Relaxed structures from a DFT study of Sc substituting for Al at the coincidence interface of Al3Sc(111) with two sheets of graphene

They can include metastable forms and reference structures, such as a clean host or a free molecule. Learned potentials proposed many of the starting structures, and made any amorphous part.

A periodic cell (Al54C64Sc18), relaxed in r2SCAN+rVV10 with the first 44 atoms held:
136
Lattice="8.6554 4.9972 0 -8.6554 4.9972 0 0 0 22.6063" pbc="T T T"
C -0.731 1.244 16.466
C 2.155 1.244 16.472
C -2.894 2.493 16.453
C -0.009 2.493 16.47
C 1.433 2.492 16.475
C 4.319 2.493 16.47
C -5.058 3.741 16.466
C -2.172 3.741 16.467
C -0.73 3.742 16.472
C 2.155 3.742 16.477
C 3.598 3.743 16.466
C 6.482 3.743 16.467
C -7.221 4.992 16.475
C -4.337 4.991 16.477
C -2.893 4.991 16.479
C -0.01 4.992 16.477
C 1.433 4.992 16.479
C 4.319 4.992 16.453
C 5.761 4.992 16.453
C 8.646 4.992 16.477
C -5.058 6.242 16.475
C -2.172 6.242 16.477
C -0.73 6.241 16.475
C 2.155 6.242 16.467
C 3.598 6.241 16.453
C 6.482 6.241 16.453
C -2.894 7.49 16.472
C -0.008 7.489 16.477
C 1.434 7.49 16.472
C 4.319 7.49 16.453
C -0.73 8.739 16.479
C 2.155 8.739 16.47
Al -2.2 2.061 20.087
Al 0.738 2.064 20.078
Al -6.503 4.604 20.078
Al -0.728 4.604 20.079
Al 5.04 4.607 20.087
Al -5.081 7.057 20.078
Al -2.149 7.057 20.079
Al 0.686 7.061 20.079
Al 3.625 7.058 20.087
Sc -3.615 4.575 20.22
Sc 2.155 4.575 20.22
Sc 7.925 4.575 20.22
Al -0.735 1.254 2.307
Sc 2.15 1.254 2.302
Al -5.062 3.754 2.308
Al -2.18 3.754 2.307
Al 0.709 3.754 2.308
Al 3.59 3.754 2.307
Al 6.478 3.753 2.308
Al -3.62 6.251 2.307
Sc -0.735 6.251 2.302
Al 2.15 6.251 2.307
Sc 5.036 6.251 2.302
Al 0.704 8.752 2.307
Al -2.18 2.091 4.667
Al 0.708 2.09 4.668
Al 3.59 2.091 4.667
Al -6.507 4.59 4.668
Sc -3.622 4.59 4.673
Al -0.737 4.59 4.668
Sc 2.148 4.59 4.673
Al 5.034 4.59 4.668
Sc 7.918 4.59 4.673
Al -2.177 7.087 4.668
Al 0.705 7.088 4.667
Al 3.594 7.087 4.668
Sc -0.739 2.928 7.002
Sc 5.031 2.928 7.002
Sc 2.146 7.926 7.001
Al 0.681 0.416 7.064
Al -3.624 2.957 7.062
Al 2.146 2.957 7.063
Al -5.046 5.414 7.064
Al -2.204 5.413 7.064
Al 0.724 5.414 7.063
Al 3.567 5.413 7.064
Al 6.494 5.415 7.063
Al -0.739 7.954 7.062
Sc 2.144 1.269 9.361
Sc -0.742 6.266 9.36
Sc 5.029 6.267 9.36
Al -0.741 1.239 9.501
Al -5.043 3.78 9.501
Al -2.21 3.783 9.495
Al 0.727 3.781 9.505
Al 3.56 3.781 9.505
Al 6.499 3.783 9.496
Al -3.626 6.237 9.505
Al 2.145 6.237 9.496
Al 0.675 8.778 9.499
C -0.843 1.046 13.131
C 0.599 1.047 13.139
C -3.007 2.297 13.113
C -1.564 2.296 13.122
C 1.32 2.296 13.133
C 2.763 2.296 13.131
C -5.171 3.545 13.131
C -3.729 3.546 13.124
C -0.843 3.545 13.122
C 0.599 3.546 13.125
C 3.484 3.545 13.123
C 4.926 3.545 13.12
C -7.335 4.794 13.142
C -5.893 4.795 13.139
C -3.008 4.794 13.125
C -1.566 4.794 13.115
C 1.321 4.794 13.123
C 2.762 4.795 13.122
C 5.649 4.793 13.114
C 7.091 4.795 13.127
C -5.171 6.043 13.134
C -3.729 6.044 13.126
C -0.844 6.044 13.109
C 0.6 6.044 13.117
C 3.483 6.044 13.114
C 4.926 6.044 13.105
C -3.008 7.293 13.121
C -1.565 7.294 13.116
C 1.321 7.294 13.128
C 2.762 7.294 13.125
C -0.843 8.543 13.129
C 0.599 8.543 13.135
Al 0.732 0.431 22.517
Al -3.618 2.888 22.519
Al 2.152 2.887 22.518
Al -5.081 5.427 22.518
Al -2.153 5.428 22.517
Al 0.689 5.427 22.518
Al 3.617 5.428 22.518
Al 6.46 5.427 22.518
Al -0.733 7.884 22.518
Sc -0.732 2.916 22.58
Sc 5.037 2.916 22.58
Sc 2.152 7.913 22.58

A slab (Al54C64Sc18), relaxed in r2SCAN+rVV10 with the first 44 atoms held:
136
Lattice="8.6554 4.9972 0 -8.6554 4.9972 0 0 0 32.02" pbc="T T F"
C -2.894 2.493 9.842
C 4.319 4.992 9.841
C 5.761 4.992 9.842
C 3.598 6.241 9.842
C 6.482 6.241 9.841
C 4.319 7.49 9.841
C -0.731 1.244 9.855
C 2.155 1.244 9.861
C -0.009 2.493 9.859
C 1.433 2.492 9.864
C 4.319 2.493 9.859
C -5.058 3.742 9.855
C -2.173 3.742 9.856
C -0.73 3.742 9.86
C 2.155 3.742 9.866
C 3.598 3.743 9.855
C 6.482 3.743 9.856
C -7.221 4.992 9.864
C -4.337 4.992 9.866
C -2.894 4.992 9.867
C -0.01 4.992 9.865
C 1.433 4.992 9.867
C 8.646 4.992 9.866
C -5.059 6.242 9.864
C -2.172 6.242 9.865
C -0.73 6.241 9.863
C 2.155 6.242 9.856
C -2.894 7.49 9.86
C -0.009 7.489 9.865
C 1.434 7.49 9.86
C -0.731 8.739 9.867
C 2.155 8.739 9.859
Al -2.2 2.061 13.476
Al 0.738 2.064 13.467
Al -6.503 4.604 13.467
Al -0.728 4.604 13.467
Al 5.04 4.607 13.476
Al -5.082 7.057 13.467
Al -2.149 7.057 13.467
Al 0.686 7.061 13.467
Al 3.625 7.058 13.476
Sc -3.615 4.575 13.608
Sc 2.155 4.575 13.608
Sc 7.925 4.575 13.608
C 0.106 0.148 6.485
C -2.058 1.397 6.483
C 0.827 1.397 6.485
C 2.27 1.397 6.485
C -4.222 2.647 6.483
C -1.337 2.646 6.484
C 0.106 2.647 6.485
C 2.99 2.646 6.485
C 4.434 2.647 6.484
C -6.385 3.896 6.484
C -3.501 3.895 6.484
C -2.058 3.896 6.484
C 0.827 3.895 6.485
C 2.27 3.896 6.485
C 5.154 3.896 6.484
C 6.598 3.896 6.484
C -5.665 5.145 6.485
C -4.222 5.145 6.485
C -1.337 5.145 6.485
C 0.106 5.145 6.485
C 2.99 5.145 6.484
C 4.434 5.145 6.483
C 7.318 5.145 6.484
C -3.501 6.394 6.485
C -2.058 6.394 6.485
C 0.827 6.394 6.485
C 2.27 6.394 6.484
C 5.154 6.394 6.482
C -1.337 7.643 6.485
C 0.106 7.644 6.485
C 2.99 7.643 6.484
C 0.827 8.893 6.485
Al 0.732 0.431 15.908
Al -3.618 2.888 15.911
Al 2.152 2.887 15.91
Al -5.081 5.427 15.908
Al -2.153 5.428 15.909
Al 0.689 5.427 15.909
Al 3.617 5.428 15.909
Al 6.46 5.427 15.909
Al -0.733 7.885 15.91
Sc -0.732 2.916 15.972
Sc 5.037 2.916 15.972
Sc 2.152 7.913 15.972
Al -0.735 1.254 18.307
Sc 2.151 1.254 18.301
Al -5.062 3.753 18.309
Al -2.18 3.754 18.307
Al 0.708 3.753 18.308
Al 3.59 3.754 18.307
Al 6.478 3.753 18.309
Al -3.62 6.251 18.307
Sc -0.735 6.251 18.301
Al 2.15 6.251 18.307
Sc 5.036 6.251 18.301
Al 0.705 8.751 18.307
Al -2.179 2.091 20.669
Al 0.709 2.09 20.67
Al 3.591 2.091 20.669
Al -6.507 4.589 20.67
Sc -3.622 4.59 20.677
Al -0.737 4.589 20.67
Sc 2.148 4.59 20.677
Al 5.034 4.589 20.67
Sc 7.918 4.59 20.677
Al -2.176 7.087 20.67
Al 0.706 7.088 20.669
Al 3.594 7.087 20.67
Sc -0.738 2.928 23.008
Sc 5.032 2.928 23.008
Sc 2.147 7.925 23.008
Al 0.681 0.415 23.068
Al -3.623 2.957 23.067
Al 2.147 2.957 23.067
Al -5.045 5.413 23.068
Al -2.204 5.412 23.068
Al 0.726 5.413 23.068
Al 3.567 5.412 23.068
Al 6.496 5.413 23.068
Al -0.738 7.955 23.067
Sc 2.144 1.269 25.352
Sc -0.741 6.266 25.352
Sc 5.029 6.266 25.352
Al -0.74 1.243 25.52
Al -5.045 3.779 25.52
Al -2.206 3.779 25.52
Al 0.725 3.779 25.52
Al 3.564 3.779 25.52
Al 6.495 3.779 25.52
Al -3.626 6.24 25.52
Al 2.145 6.24 25.52
Al 0.679 8.777 25.52

A slab (Al53C64Sc19), relaxed in r2SCAN+rVV10 with the first 44 atoms held:
136
Lattice="8.6554 4.9972 0 -8.6554 4.9972 0 0 0 32.02" pbc="T T F"
C -2.894 2.493 9.842
C 4.319 4.992 9.841
C 5.761 4.992 9.842
C 3.598 6.241 9.842
C 6.482 6.241 9.841
C 4.319 7.49 9.841
C -0.731 1.244 9.855
C 2.155 1.244 9.86
C -0.009 2.493 9.859
C 1.433 2.492 9.864
C 4.319 2.493 9.859
C -5.058 3.741 9.855
C -2.172 3.741 9.856
C -0.73 3.742 9.86
C 2.155 3.742 9.866
C 3.598 3.743 9.855
C 6.482 3.743 9.856
C -7.221 4.992 9.864
C -4.337 4.991 9.866
C -2.893 4.991 9.867
C -0.01 4.992 9.865
C 1.433 4.992 9.867
C 8.646 4.992 9.866
C -5.058 6.242 9.864
C -2.172 6.242 9.865
C -0.73 6.241 9.863
C 2.155 6.242 9.856
C -2.894 7.49 9.86
C -0.008 7.489 9.865
C 1.434 7.49 9.86
C -0.73 8.739 9.867
C 2.155 8.739 9.859
Al -2.2 2.061 13.476
Al 0.738 2.064 13.467
Al -6.503 4.604 13.467
Al -0.728 4.604 13.467
Al 5.04 4.607 13.476
Al -5.081 7.057 13.467
Al -2.149 7.057 13.467
Al 0.686 7.061 13.467
Al 3.625 7.058 13.476
Sc -3.615 4.575 13.609
Sc 2.155 4.575 13.609
Sc 7.925 4.575 13.609
C 0.115 0.125 6.487
C -2.049 1.374 6.485
C 0.835 1.374 6.487
C 2.278 1.374 6.487
C -4.213 2.624 6.485
C -1.329 2.623 6.486
C 0.115 2.624 6.487
C 2.999 2.623 6.487
C 4.442 2.624 6.487
C -6.377 3.873 6.487
C -3.493 3.872 6.486
C -2.049 3.873 6.487
C 0.835 3.873 6.487
C 2.278 3.873 6.487
C 5.163 3.873 6.486
C 6.606 3.873 6.487
C -5.656 5.122 6.487
C -4.213 5.122 6.487
C -1.329 5.122 6.487
C 0.115 5.122 6.487
C 2.999 5.122 6.486
C 4.442 5.122 6.485
C 7.327 5.122 6.486
C -3.493 6.371 6.487
C -2.049 6.371 6.487
C 0.835 6.371 6.487
C 2.278 6.372 6.486
C 5.163 6.371 6.485
C -1.329 7.62 6.487
C 0.115 7.621 6.487
C 2.999 7.62 6.486
C 0.835 8.87 6.487
Al 0.733 0.43 15.908
Al -3.617 2.886 15.91
Al 2.151 2.886 15.909
Al -5.082 5.425 15.909
Al -2.153 5.426 15.908
Al 0.69 5.425 15.909
Al 3.618 5.427 15.909
Al 6.46 5.425 15.91
Al -0.733 7.883 15.91
Sc -0.732 2.914 15.978
Sc 5.037 2.914 15.97
Sc 2.153 7.912 15.97
Al -0.735 1.253 18.317
Sc 2.147 1.254 18.304
Al -5.064 3.754 18.305
Al -2.18 3.752 18.31
Al 0.708 3.752 18.311
Al 3.591 3.754 18.303
Al 6.48 3.753 18.308
Sc -0.735 6.247 18.299
Al -3.619 6.251 18.302
Al 2.149 6.252 18.303
Sc 5.039 6.251 18.305
Al 0.702 8.751 18.306
Al -2.175 2.089 20.684
Al 0.703 2.088 20.685
Al 3.592 2.093 20.657
Al -6.511 4.59 20.666
Sc -3.628 4.592 20.67
Al -0.738 4.581 20.673
Sc 2.153 4.592 20.67
Al 5.038 4.59 20.668
Sc 7.919 4.584 20.694
Al -2.177 7.084 20.663
Al 0.704 7.085 20.662
Al 3.592 7.089 20.658
Sc -0.738 2.933 23.042
Sc 5.029 2.92 22.99
Al -3.625 2.956 23.049
Al 2.149 2.955 23.047
Al -5.055 5.417 23.043
Al 3.577 5.415 23.044
Sc 2.149 7.918 22.989
Al 0.66 0.412 23.125
Al -2.206 5.415 23.062
Al 0.728 5.416 23.061
Al 6.515 5.41 23.124
Al -0.737 7.948 23.067
Sc 2.19 1.277 25.347
Sc 4.985 6.275 25.346
Sc -0.74 6.269 25.357
Al 6.419 3.748 25.532
Al -5.054 3.788 25.468
Al -2.284 3.805 25.495
Al 0.804 3.807 25.492
Al 3.576 3.79 25.471
Al -3.601 6.252 25.5
Al 2.123 6.252 25.5
Al 0.757 8.747 25.531
Sc -0.739 1.268 25.859

A slab (Al53C64Sc19), relaxed in r2SCAN+rVV10 with the first 44 atoms held:
136
Lattice="8.6554 4.9972 0 -8.6554 4.9972 0 0 0 32.02" pbc="T T F"
C -2.894 2.493 9.842
C 4.319 4.992 9.841
C 5.761 4.992 9.842
C 3.598 6.241 9.842
C 6.482 6.241 9.841
C 4.319 7.49 9.841
C -0.731 1.244 9.855
C 2.155 1.244 9.86
C -0.009 2.493 9.859
C 1.433 2.492 9.864
C 4.319 2.493 9.859
C -5.058 3.741 9.855
C -2.172 3.741 9.856
C -0.73 3.742 9.86
C 2.155 3.742 9.866
C 3.598 3.743 9.855
C 6.482 3.743 9.856
C -7.221 4.992 9.864
C -4.337 4.991 9.866
C -2.893 4.991 9.867
C -0.01 4.992 9.865
C 1.433 4.992 9.867
C 8.646 4.992 9.866
C -5.058 6.242 9.864
C -2.172 6.242 9.865
C -0.73 6.241 9.863
C 2.155 6.242 9.856
C -2.894 7.49 9.86
C -0.008 7.489 9.865
C 1.434 7.49 9.86
C -0.73 8.739 9.867
C 2.155 8.739 9.859
Al -2.2 2.061 13.476
Al 0.738 2.064 13.467
Al -6.503 4.604 13.467
Al -0.728 4.604 13.467
Al 5.04 4.607 13.476
Al -5.081 7.057 13.467
Al -2.149 7.057 13.467
Al 0.686 7.061 13.467
Al 3.625 7.058 13.476
Sc -3.615 4.575 13.609
Sc 2.155 4.575 13.609
Sc 7.925 4.575 13.609
C -2.105 1.222 6.481
C 0.779 1.222 6.483
C -4.269 2.471 6.481
C -1.384 2.471 6.482
C 0.059 2.471 6.483
C 2.943 2.471 6.483
C -6.433 3.721 6.483
C -3.548 3.72 6.482
C -2.105 3.721 6.482
C 0.779 3.72 6.483
C 2.223 3.721 6.483
C 5.107 3.72 6.482
C -8.597 4.97 6.483
C -5.712 4.97 6.483
C -4.269 4.97 6.483
C -1.384 4.97 6.483
C 0.059 4.97 6.483
C 2.943 4.97 6.482
C 4.386 4.97 6.481
C 7.271 4.97 6.482
C -6.433 6.219 6.483
C -3.548 6.219 6.483
C -2.105 6.219 6.483
C 0.779 6.219 6.483
C 2.223 6.219 6.482
C 5.107 6.219 6.481
C -4.269 7.468 6.483
C -1.384 7.468 6.483
C 0.059 7.468 6.483
C 2.943 7.468 6.482
C -2.105 8.718 6.482
C 0.779 8.717 6.483
Al 0.73 0.432 15.911
Al -3.619 2.886 15.911
Al 2.151 2.889 15.913
Al -5.083 5.428 15.91
Al -2.152 5.43 15.907
Al 0.689 5.428 15.908
Al 3.616 5.428 15.909
Al 6.459 5.426 15.909
Al -0.734 7.885 15.911
Sc -0.733 2.917 15.97
Sc 5.036 2.916 15.975
Sc 2.151 7.915 15.974
Al -0.735 1.254 18.309
Sc 2.144 1.257 18.307
Al -5.068 3.755 18.308
Al -2.176 3.751 18.296
Al 0.708 3.753 18.311
Al 3.588 3.752 18.313
Al 6.48 3.757 18.305
Al 2.148 6.248 18.303
Al -3.625 6.254 18.307
Sc -0.737 6.251 18.302
Sc 5.034 6.251 18.304
Al 0.705 8.753 18.312
Sc -3.593 4.572 20.643
Al -2.169 2.085 20.672
Al 0.709 2.088 20.691
Al 3.587 2.081 20.697
Al -6.503 4.594 20.7
Al -0.727 4.58 20.672
Sc 2.147 4.595 20.685
Al 5.032 4.589 20.662
Sc 7.912 4.587 20.683
Al -2.184 7.087 20.665
Al 0.705 7.089 20.66
Al 3.587 7.094 20.665
Al -3.627 2.904 23.029
Sc -0.753 2.932 23.038
Sc 5.066 2.981 23.01
Al -2.163 5.44 23.029
Sc 2.113 7.864 23.01
Al 0.673 0.419 23.123
Al 2.137 2.956 23.123
Al 0.714 5.393 23.074
Al 3.556 5.404 23.071
Al 6.504 5.429 23.071
Al -0.741 7.959 23.066
Sc -5.032 5.404 23.22
Sc -0.747 6.286 25.352
Sc 5.007 6.256 25.353
Al -0.8 1.228 25.544
Al -2.272 3.813 25.518
Al 0.705 3.832 25.545
Al 3.545 3.765 25.53
Al 6.487 3.782 25.527
Al 2.135 6.238 25.527
Al 0.679 8.795 25.533
Sc 2.07 1.307 25.551
Al -5.095 3.712 25.62
Al -3.596 6.309 25.614

A slab (Al53C64Sc19), relaxed in r2SCAN+rVV10 with the first 44 atoms held:
136
Lattice="8.6554 4.9972 0 -8.6554 4.9972 0 0 0 32.02" pbc="T T F"
C -2.894 2.493 9.842
C 4.319 4.992 9.841
C 5.761 4.992 9.842
C 3.598 6.241 9.842
C 6.482 6.241 9.841
C 4.319 7.49 9.841
C -0.731 1.244 9.855
C 2.155 1.244 9.86
C -0.009 2.493 9.859
C 1.433 2.492 9.864
C 4.319 2.493 9.859
C -5.058 3.741 9.855
C -2.172 3.741 9.856
C -0.73 3.742 9.86
C 2.155 3.742 9.866
C 3.598 3.743 9.855
C 6.482 3.743 9.856
C -7.221 4.992 9.864
C -4.337 4.991 9.866
C -2.893 4.991 9.867
C -0.01 4.992 9.865
C 1.433 4.992 9.867
C 8.646 4.992 9.866
C -5.058 6.242 9.864
C -2.172 6.242 9.865
C -0.73 6.241 9.863
C 2.155 6.242 9.856
C -2.894 7.49 9.86
C -0.008 7.489 9.865
C 1.434 7.49 9.86
C -0.73 8.739 9.867
C 2.155 8.739 9.859
Al -2.2 2.061 13.476
Al 0.738 2.064 13.467
Al -6.503 4.604 13.467
Al -0.728 4.604 13.467
Al 5.04 4.607 13.476
Al -5.081 7.057 13.467
Al -2.149 7.057 13.467
Al 0.686 7.061 13.467
Al 3.625 7.058 13.476
Sc -3.615 4.575 13.609
Sc 2.155 4.575 13.609
Sc 7.925 4.575 13.609
Sc -0.678 1.342 4.694
C 0.059 0.086 6.545
C 2.221 1.343 6.508
C -4.291 2.595 6.503
C -1.417 2.601 6.543
C 0.052 2.603 6.486
C 2.932 2.593 6.492
C 4.369 2.589 6.49
C -6.445 3.838 6.503
C -3.568 3.846 6.503
C 2.208 3.849 6.488
C 5.09 3.835 6.49
C 6.524 3.825 6.484
C -2.13 3.855 6.501
C 0.774 3.859 6.48
C -5.722 5.088 6.505
C -4.285 5.092 6.498
C -1.403 5.095 6.487
C 0.048 5.096 6.485
C 2.928 5.095 6.487
C 4.366 5.09 6.491
C 7.246 5.08 6.493
C -3.566 6.339 6.492
C -2.124 6.338 6.488
C 0.767 6.342 6.485
C 2.208 6.342 6.488
C 5.077 6.341 6.506
C -1.405 7.585 6.487
C 0.045 7.586 6.488
C 2.928 7.589 6.495
C 0.772 8.826 6.501
C 0.78 1.336 6.559
C -2.138 1.351 6.558
Al 0.732 0.433 15.908
Al -3.617 2.89 15.912
Al 2.151 2.89 15.911
Al -5.082 5.427 15.908
Al -2.151 5.428 15.907
Al 0.689 5.427 15.908
Al 3.618 5.428 15.907
Al 6.46 5.428 15.909
Al -0.733 7.884 15.911
Sc -0.732 2.917 15.979
Sc 5.038 2.917 15.971
Sc 2.153 7.915 15.972
Al -0.735 1.253 18.314
Sc 2.148 1.255 18.302
Al -5.061 3.753 18.305
Al -2.179 3.751 18.313
Al 0.706 3.751 18.314
Al 3.588 3.753 18.303
Al 6.476 3.754 18.308
Al -3.621 6.246 18.301
Sc -0.735 6.246 18.305
Al 2.151 6.247 18.302
Sc 5.037 6.253 18.303
Al 0.706 8.752 18.306
Al -2.171 2.092 20.68
Al 0.698 2.091 20.681
Al 3.587 2.089 20.663
Al -6.509 4.6 20.676
Sc -3.628 4.588 20.675
Al -0.737 4.582 20.687
Sc 2.151 4.588 20.675
Al 5.034 4.599 20.677
Sc 7.918 4.58 20.678
Al -2.185 7.082 20.658
Al 0.713 7.084 20.656
Al 3.596 7.086 20.663
Sc 5.02 2.923 22.988
Al 0.731 5.426 23.05
Al -0.738 7.926 23.038
Sc 2.158 7.92 22.986
Al 0.684 0.4 23.071
Al -3.613 2.935 23.063
Sc -0.739 2.913 23.09
Al 2.135 2.936 23.065
Al -5.043 5.411 23.086
Al -2.213 5.424 23.052
Al 3.561 5.409 23.089
Al 6.492 5.399 23.072
Sc -0.742 6.29 25.34
Sc 2.09 1.292 25.383
Al -2.302 3.91 25.421
Al 0.821 3.912 25.418
Sc 5.083 6.288 25.381
Al -5.082 3.796 25.538
Al 3.6 3.799 25.539
Al -3.653 6.288 25.527
Al 2.173 6.289 25.532
Al -2.188 8.727 25.465
Al 0.707 8.728 25.465

A slab (Al54C64Sc18), relaxed in r2SCAN+rVV10 with the first 44 atoms held:
136
Lattice="8.6554 4.9972 0 -8.6554 4.9972 0 0 0 32.02" pbc="T T F"
C -2.894 2.493 9.842
C 4.319 4.992 9.841
C 5.761 4.992 9.842
C 3.598 6.241 9.842
C 6.482 6.241 9.841
C 4.319 7.49 9.841
C -0.731 1.244 9.855
C 2.155 1.244 9.86
C -0.009 2.493 9.859
C 1.433 2.492 9.864
C 4.319 2.493 9.859
C -5.058 3.741 9.855
C -2.172 3.741 9.856
C -0.73 3.742 9.86
C 2.155 3.742 9.866
C 3.598 3.743 9.855
C 6.482 3.743 9.856
C -7.221 4.992 9.864
C -4.337 4.991 9.866
C -2.893 4.991 9.867
C -0.01 4.992 9.865
C 1.433 4.992 9.867
C 8.646 4.992 9.866
C -5.058 6.242 9.864
C -2.172 6.242 9.865
C -0.73 6.241 9.863
C 2.155 6.242 9.856
C -2.894 7.49 9.86
C -0.008 7.489 9.865
C 1.434 7.49 9.86
C -0.73 8.739 9.867
C 2.155 8.739 9.859
Al -2.2 2.061 13.476
Al 0.738 2.064 13.467
Al -6.503 4.604 13.467
Al -0.728 4.604 13.467
Al 5.04 4.607 13.476
Al -5.081 7.057 13.467
Al -2.149 7.057 13.467
Al 0.686 7.061 13.467
Al 3.625 7.058 13.476
Sc -3.615 4.575 13.609
Sc 2.155 4.575 13.609
Sc 7.925 4.575 13.609
C -2.012 1.177 6.489
C 0.872 1.177 6.49
C -4.176 2.427 6.489
C -1.292 2.426 6.489
C 0.152 2.427 6.49
C 3.036 2.426 6.49
C -6.34 3.676 6.49
C -3.455 3.676 6.489
C -2.012 3.676 6.49
C 0.872 3.676 6.49
C 2.316 3.676 6.49
C 5.2 3.676 6.489
C -8.504 4.925 6.491
C -5.619 4.925 6.49
C -4.176 4.925 6.491
C -1.292 4.925 6.49
C 0.152 4.925 6.491
C 3.036 4.925 6.489
C 4.479 4.925 6.489
C 7.364 4.925 6.49
C -6.34 6.175 6.491
C -3.455 6.174 6.491
C -2.012 6.175 6.491
C 0.872 6.174 6.49
C 2.316 6.175 6.49
C 5.2 6.174 6.488
C -4.176 7.424 6.49
C -1.292 7.423 6.49
C 0.152 7.424 6.491
C 3.036 7.424 6.489
C -2.012 8.673 6.49
C 0.872 8.673 6.49
Al 0.732 0.431 15.908
Al -3.618 2.888 15.91
Al 2.152 2.887 15.909
Al -5.082 5.427 15.908
Al -2.153 5.428 15.908
Al 0.689 5.427 15.908
Al 3.617 5.428 15.909
Al 6.46 5.426 15.909
Al -0.733 7.884 15.909
Sc -0.732 2.916 15.972
Sc 5.037 2.915 15.972
Sc 2.152 7.913 15.971
Al -0.735 1.254 18.307
Sc 2.15 1.254 18.3
Al -5.062 3.753 18.308
Al -2.18 3.754 18.307
Al 0.708 3.753 18.308
Al 3.59 3.754 18.307
Al 6.478 3.753 18.308
Al -3.62 6.251 18.306
Sc -0.735 6.251 18.3
Al 2.15 6.251 18.307
Sc 5.036 6.251 18.301
Al 0.705 8.751 18.306
Al -2.18 2.09 20.668
Al 0.709 2.09 20.669
Al 3.591 2.09 20.668
Al -6.507 4.589 20.669
Sc -3.622 4.59 20.676
Al -0.737 4.589 20.669
Sc 2.148 4.59 20.676
Al 5.034 4.589 20.669
Sc 7.918 4.59 20.676
Al -2.177 7.087 20.669
Al 0.706 7.088 20.668
Al 3.594 7.087 20.669
Sc -0.739 2.928 23.007
Sc 5.032 2.927 23.007
Sc 2.147 7.924 23.007
Al 0.681 0.415 23.067
Al -3.624 2.957 23.065
Al 2.147 2.957 23.065
Al -5.045 5.413 23.066
Al -2.204 5.412 23.067
Al 0.726 5.413 23.067
Al 3.567 5.412 23.066
Al 6.496 5.413 23.067
Al -0.739 7.955 23.066
Sc 2.145 1.269 25.35
Sc 5.029 6.266 25.35
Sc -0.741 6.266 25.351
Al -0.741 1.242 25.516
Al -5.045 3.779 25.519
Al -2.207 3.779 25.518
Al 0.725 3.779 25.519
Al 3.564 3.779 25.519
Al 6.494 3.779 25.519
Al -3.626 6.24 25.519
Al 2.144 6.24 25.519
Al 0.679 8.776 25.519

A slab (Al53C64Sc19, net moment 2.1 μB), relaxed in r2SCAN+rVV10 with the first 44 atoms held:
136
Lattice="8.6554 4.9972 0 -8.6554 4.9972 0 0 0 32.02" pbc="T T F"
C -2.894 2.493 9.842
C 4.319 4.992 9.841
C 5.761 4.992 9.842
C 3.598 6.241 9.842
C 6.482 6.241 9.841
C 4.319 7.49 9.841
C -0.731 1.244 9.855
C 2.155 1.244 9.86
C -0.009 2.493 9.859
C 1.433 2.492 9.864
C 4.319 2.493 9.859
C -5.058 3.741 9.855
C -2.172 3.741 9.856
C -0.73 3.742 9.86
C 2.155 3.742 9.866
C 3.598 3.743 9.855
C 6.482 3.743 9.856
C -7.221 4.992 9.864
C -4.337 4.991 9.866
C -2.893 4.991 9.867
C -0.01 4.992 9.865
C 1.433 4.992 9.867
C 8.646 4.992 9.866
C -5.058 6.242 9.864
C -2.172 6.242 9.865
C -0.73 6.241 9.863
C 2.155 6.242 9.856
C -2.894 7.49 9.86
C -0.008 7.489 9.865
C 1.434 7.49 9.86
C -0.73 8.739 9.867
C 2.155 8.739 9.859
Al -2.2 2.061 13.476
Al 0.738 2.064 13.467
Al -6.503 4.604 13.467
Al -0.728 4.604 13.467
Al 5.04 4.607 13.476
Al -5.081 7.057 13.467
Al -2.149 7.057 13.467
Al 0.686 7.061 13.467
Al 3.625 7.058 13.476
Sc -3.615 4.575 13.609
Sc 2.155 4.575 13.609
Sc 7.925 4.575 13.609
Sc -0.772 1.237 4.522
C 0.68 1.236 6.536
C 2.122 1.238 6.498
C -1.501 2.493 6.525
C -0.047 2.493 6.509
C 2.837 2.488 6.492
C 4.276 2.485 6.489
C -3.66 3.739 6.494
C -2.221 3.746 6.494
C 0.677 3.748 6.49
C 2.114 3.74 6.492
C 4.996 3.733 6.491
C 6.433 3.724 6.49
C -5.818 4.984 6.495
C -4.38 4.986 6.491
C -1.495 4.988 6.489
C -0.049 4.988 6.489
C 2.834 4.988 6.489
C 4.273 4.985 6.491
C 7.157 4.98 6.51
C 8.611 4.979 6.527
C -3.658 6.235 6.489
C -2.218 6.234 6.488
C 0.672 6.236 6.488
C 2.113 6.235 6.489
C 4.988 6.234 6.497
C 6.43 6.237 6.536
C -1.496 7.482 6.49
C -0.05 7.482 6.49
C 2.835 7.484 6.49
C 4.273 7.486 6.494
C 0.675 8.724 6.495
C 2.115 8.731 6.495
Al 0.732 0.433 15.908
Al -3.617 2.89 15.912
Al 2.151 2.89 15.911
Al -5.082 5.427 15.908
Al -2.151 5.428 15.907
Al 0.689 5.427 15.908
Al 3.618 5.428 15.907
Al 6.46 5.428 15.909
Al -0.733 7.884 15.912
Sc -0.732 2.917 15.98
Sc 5.038 2.917 15.971
Sc 2.153 7.914 15.972
Al -0.735 1.253 18.314
Sc 2.147 1.255 18.302
Al -5.061 3.753 18.305
Al -2.18 3.751 18.313
Al 0.706 3.751 18.314
Al 3.588 3.753 18.303
Al 6.476 3.754 18.308
Al -3.621 6.246 18.301
Sc -0.735 6.246 18.305
Al 2.151 6.247 18.302
Sc 5.037 6.253 18.303
Al 0.706 8.752 18.306
Al -2.171 2.092 20.68
Al 0.698 2.091 20.681
Al 3.587 2.089 20.663
Al -6.509 4.6 20.676
Sc -3.628 4.588 20.675
Al -0.737 4.582 20.687
Sc 2.151 4.588 20.675
Al 5.034 4.599 20.677
Sc 7.918 4.58 20.678
Al -2.185 7.082 20.658
Al 0.713 7.084 20.656
Al 3.596 7.086 20.663
Sc 5.02 2.923 22.988
Al 0.731 5.426 23.05
Al -0.738 7.926 23.038
Sc 2.158 7.92 22.986
Al 0.684 0.4 23.071
Al -3.613 2.935 23.063
Sc -0.739 2.913 23.09
Al 2.135 2.936 23.065
Al -5.044 5.411 23.086
Al -2.213 5.424 23.052
Al 3.561 5.409 23.089
Al 6.492 5.399 23.072
Sc -0.742 6.29 25.34
Sc 2.09 1.292 25.383
Al -2.302 3.91 25.421
Al 0.821 3.912 25.418
Sc 5.083 6.288 25.381
Al -5.082 3.796 25.538
Al 3.6 3.799 25.539
Al -3.653 6.288 25.527
Al 2.173 6.289 25.532
Al -2.188 8.727 25.465
Al 0.707 8.728 25.465
